Relaxed point defects in Y9LuCo8Al6 (Pm)

Each is one defect in a periodic cell, named by the atoms that it adds and removes. Nearby atoms may have rearranged, and its site needn't be the most stable one. Unless it was free, the lattice is the bulk crystal's, which may come from another functional.

One Y vacancy (Al24Co32Lu4Y35, net moment 0.6 μB), relaxed in r2SCAN:
95
Lattice="7.5425 -9.2603 0.0135 15.085 0 0.027 15.0864 -18.5206 13.4487" pbc="T T T"
Y 18.655 -6.945 0.647
Y 11.136 -2.385 0.679
Y 3.594 -2.245 0.665
Y 9.207 -8.921 0.838
Y 9.207 -4.969 0.838
Y 16.581 -9.306 0.925
Y 16.581 -4.584 0.925
Co 21.62 -9.254 1.502
Co 6.535 -4.637 1.475
Co 14.06 -9.289 1.588
Co 14.06 -4.602 1.588
Co 16.19 -11.714 2.207
Co 23.732 -11.437 2.221
Co 16.134 -6.945 2.232
Co 8.442 -6.945 2.403
Al 13.672 -6.945 2.353
Al 13.735 -11.595 2.506
Al 21.277 -11.556 2.52
Al 6.096 -6.945 2.453
Lu 19.354 -9.267 3.141
Lu 11.811 -9.233 3.142
Lu 11.811 -4.658 3.142
Lu 4.269 -4.623 3.114
Y 15.34 -13.917 3.917
Y 15.319 -9.265 3.945
Y 7.798 -9.234 3.903
Y 22.862 -13.886 3.958
Al 10.035 -11.583 4.182
Al 17.578 -11.567 4.195
Al 10.009 -6.945 4.222
Al 17.566 -6.945 4.182
Co 12.483 -11.57 4.646
Co 12.513 -6.945 4.644
Co 20.025 -11.581 4.66
Co 20.008 -6.945 4.657
Co 17.858 -13.887 5.48
Co 25.397 -13.884 5.48
Co 10.316 -9.263 5.466
Co 17.855 -9.267 5.467
Al 12.765 -13.892 5.928
Al 20.324 -13.881 5.933
Al 12.781 -9.27 5.92
Al 20.307 -9.259 5.941
Y 22.452 -16.206 6.345
Y 14.865 -16.206 6.394
Y 14.882 -11.592 6.363
Y 22.424 -11.559 6.377
Y 18.654 -16.206 7.08
Y 26.171 -16.206 7.095
Y 11.084 -11.561 7.075
Y 18.626 -11.589 7.088
Al 16.547 -18.514 7.561
Al 24.082 -18.528 7.558
Al 16.547 -13.897 7.561
Al 24.082 -13.883 7.558
Co 21.625 -18.527 7.97
Co 29.158 -18.524 8.016
Co 14.073 -13.887 7.989
Co 21.625 -13.884 7.97
Co 23.798 -20.838 8.839
Co 23.804 -16.206 8.796
Co 31.34 -20.833 8.853
Co 16.288 -16.206 8.866
Al 21.324 -16.206 9.112
Al 21.277 -20.855 9.214
Al 28.819 -20.816 9.228
Al 13.749 -16.206 9.212
Y 26.641 -18.532 9.523
Y 11.556 -13.879 9.496
Y 19.145 -18.499 9.589
Y 19.145 -13.912 9.589
Y 23.023 -23.145 10.424
Y 30.49 -23.142 10.418
Y 15.481 -18.526 10.41
Y 22.948 -18.53 10.404
Al 25.059 -16.206 10.954
Al 17.503 -20.888 11.051
Al 25.045 -20.784 11.064
Co 20.025 -16.206 11.101
Co 27.481 -16.206 11.245
Co 27.51 -20.981 11.306
Co 19.967 -20.691 11.292
Al 17.54 -16.206 11.267
Co 32.777 -23.199 11.949
Co 25.328 -23.069 11.902
Co 17.786 -18.602 11.889
Co 25.235 -18.472 11.935
Y 20.175 -23.085 12.637
Y 27.717 -18.587 12.65
Y 22.256 -25.466 12.913
Y 30.178 -25.466 12.862
Y 27.641 -23.504 12.941
Y 20.098 -18.168 12.927
Y 22.422 -20.85 13.013
Y 29.965 -20.821 13.027
